Computed properties of Li2ZnNbO4 (P-6m2)

This crystal was built from Li2ZnVO4 (P-6m2; itself a randomly generated crystal) by replacing V by Nb.

How was it computed?
The geometry is from PBE (VASP, 520 eV cutoff) under symmetry constraints. Values from the machine-learned potential PET-OMat-S follow a separate relaxation.

Computing times, on virtual CPUs of a shared server
Method | k-points | One run
PBE (VASP) | 13×13×5 | 4.1 min on 1 CPU
r2SCAN (VASP) | 13×13×5 | 21 min on 2 CPUs
PET-OMat-S | n/a | under 1 s on 1 CPU
One run is the wall time to compute the 8-atom cell from scratch, at fixed geometry with those k-points, plus any analysis of its bands, orbitals and charges, which differs between methods.

The density of states is a broadened average over interpolated bands, and can be 20% or more from the value at the Fermi level itself.

Where are the atoms?
{"space_group": "P-6m2 (No. 187)", "abc_angstrom": [3.508, 3.508, 8.501], "angles": [90, 90, 120], "sites": [["Li", "2g", 0, 0, 0.2288], ["O", "1a", 0, 0, 0], ["O", "2i", 0.6667, 0.3333, 0.2732], ["O", "1b", 0, 0, 0.5], ["Nb", "1f", 0.6667, 0.3333, 0.5], ["Zn", "1e", 0.6667, 0.3333, 0]]}

What does the calculation predict?
Formation energy (eV/atom): PBE gives −2.043
Volume per atom (Å³): PBE gives 11.32, PET-OMat-S gives 11.51
Bulk modulus (GPa): PET-OMat-S gives 114
Density of states at E_F (states/eV per atom): PBE gives 0.06

It has no band gap in PBE, and the states at the Fermi level are mainly Nb d.

What is known of its stability?
At 0 K, PET-OMat-S finds no imaginary vibration in a supercell of 32 atoms.